Relaxed surfaces of Sc4Te5S (C2/m)

Miller indices refer to the conventional cell with roughly a = 17.6 Å, b = 4.0 Å, c = 8.2 Å, beta = 102.4°. A slab's termination, or an adsorbate's site, needn't be the most stable one. Unless it was free, the lattice is the bulk crystal's, which may come from another functional.

A (100) slab (1 S, 4 Sc and 5 Te atoms), relaxed in RPBE:
10
Lattice="4.0529 0 0 0 8.3656 0 0 0 20.7215" pbc="T T F"
Te 0 0.293 7.467
Te 0 4.357 7.467
Sc 2.026 2.327 7.796
Sc 0 0.239 10.358
S 2.026 2.324 10.361
Sc 0 4.41 10.363
Te 2.026 6.507 10.361
Sc 2.026 2.322 12.926
Te 0 0.292 13.255
Te 0 4.356 13.255

A (100) slab with H added as an adsorbate (1 H, 2 S, 8 Sc and 10 Te atoms), relaxed in RPBE with the first 14 atoms held:
21
Lattice="8.1057 0 0 0 8.3656 0 0 0 20.7215" pbc="T T F"
Te 0 0.293 6.217
Te 4.053 0.293 6.217
Te 0 4.357 6.217
Te 4.053 4.357 6.217
Sc 2.026 2.327 6.546
Sc 6.079 2.327 6.546
Sc 0 0.239 9.108
Sc 4.053 0.239 9.108
S 2.026 2.324 9.111
S 6.079 2.324 9.111
Sc 0 4.41 9.113
Sc 4.053 4.41 9.113
Te 2.026 6.507 9.111
Te 6.079 6.507 9.111
Sc 2.205 2.344 11.637
Sc 5.901 2.344 11.637
Te 4.053 4.422 12.048
Te 4.054 0.237 12.052
Te 0 4.144 12.079
H 8.096 7.165 12.231
Te 0 0.497 12.277

A (100) slab with H added as an adsorbate (1 H, 2 S, 8 Sc and 10 Te atoms), relaxed in RPBE with the first 14 atoms held:
21
Lattice="8.1057 0 0 0 8.3656 0 0 0 20.7215" pbc="T T F"
Te 0 0.293 6.217
Te 4.053 0.293 6.217
Te 0 4.357 6.217
Te 4.053 4.357 6.217
Sc 2.026 2.327 6.546
Sc 6.079 2.327 6.546
Sc 0 0.239 9.108
Sc 4.053 0.239 9.108
S 2.026 2.324 9.111
S 6.079 2.324 9.111
Sc 0 4.41 9.113
Sc 4.053 4.41 9.113
Te 2.026 6.507 9.111
Te 6.079 6.507 9.111
Sc 5.996 2.257 11.633
Sc 2.08 2.247 11.655
Te 4.059 0.246 12.033
Te 8.085 0.377 12.06
Te 4.033 4.337 12.069
Te 0.227 4.514 12.147
H 6.677 4.109 12.57

A (100) slab with H added as an adsorbate (1 H, 2 S, 8 Sc and 10 Te atoms), relaxed in RPBE with the first 14 atoms held:
21
Lattice="8.1057 0 0 0 8.3656 0 0 0 20.7215" pbc="T T F"
Te 0 0.293 6.217
Te 4.053 0.293 6.217
Te 0 4.357 6.217
Te 4.053 4.357 6.217
Sc 2.026 2.327 6.546
Sc 6.079 2.327 6.546
Sc 0 0.239 9.108
Sc 4.053 0.239 9.108
S 2.026 2.324 9.111
S 6.079 2.324 9.111
Sc 0 4.41 9.113
Sc 4.053 4.41 9.113
Te 2.026 6.507 9.111
Te 6.079 6.507 9.111
Sc 6.079 2.237 11.636
Sc 2.026 2.271 11.662
Te 0.008 0.299 12.039
Te 4.045 0.299 12.039
Te 0.015 4.398 12.1
Te 4.038 4.398 12.1
H 6.079 4.197 12.323

A (100) slab with OH added as an adsorbate (1 H, 1 O, 2 S, 8 Sc and 10 Te atoms), relaxed in RPBE with the first 14 atoms held:
22
Lattice="8.1057 0 0 0 8.3656 0 0 0 20.7215" pbc="T T F"
Te 0 0.293 6.217
Te 4.053 0.293 6.217
Te 0 4.357 6.217
Te 4.053 4.357 6.217
Sc 2.026 2.327 6.546
Sc 6.079 2.327 6.546
Sc 0 0.239 9.108
Sc 4.053 0.239 9.108
S 2.026 2.324 9.111
S 6.079 2.324 9.111
Sc 0 4.41 9.113
Sc 4.053 4.41 9.113
Te 2.026 6.507 9.111
Te 6.079 6.507 9.111
Sc 6.079 2.327 11.682
Te 4.104 0.261 11.971
Te 8.054 0.261 11.971
Te 4.104 4.395 11.974
Te 8.055 4.395 11.974
Sc 2.026 2.329 12.426
O 2.026 2.347 14.277
H 2.026 2.572 15.213

A (100) slab with OH added as an adsorbate (1 H, 1 O, 2 S, 8 Sc and 10 Te atoms), relaxed in RPBE with the first 14 atoms held:
22
Lattice="8.1057 0 0 0 8.3656 0 0 0 20.7215" pbc="T T F"
Te 0 0.293 6.217
Te 4.053 0.293 6.217
Te 0 4.357 6.217
Te 4.053 4.357 6.217
Sc 2.026 2.327 6.546
Sc 6.079 2.327 6.546
Sc 0 0.239 9.108
Sc 4.053 0.239 9.108
S 2.026 2.324 9.111
S 6.079 2.324 9.111
Sc 0 4.41 9.113
Sc 4.053 4.41 9.113
Te 2.026 6.507 9.111
Te 6.079 6.507 9.111
O 4.043 3.734 11.142
Sc 2.117 2.41 11.714
Sc 5.997 2.4 11.719
H 4.048 4.446 11.807
Te 0.006 0.436 12.001
Te 4.052 0.037 12.089
Te 0.001 4.354 12.071
Te 4.05 2.107 14.006

A (100) slab (2 S, 8 Sc and 10 Te atoms), relaxed in RPBE with the first 14 atoms held:
20
Lattice="8.1057 0 0 0 8.3656 0 0 0 20.7215" pbc="T T F"
Te 0 0.293 6.217
Te 4.053 0.293 6.217
Te 0 4.357 6.217
Te 4.053 4.357 6.217
Sc 2.026 2.327 6.546
Sc 6.079 2.327 6.546
Sc 0 0.239 9.108
Sc 4.053 0.239 9.108
S 2.026 2.324 9.111
S 6.079 2.324 9.111
Sc 0 4.41 9.113
Sc 4.053 4.41 9.113
Te 2.026 6.507 9.111
Te 6.079 6.507 9.111
Sc 2.026 2.319 11.677
Sc 6.079 2.318 11.676
Te 0 0.287 12.003
Te 4.053 0.287 12.003
Te 0 4.35 12.007
Te 4.053 4.35 12.007
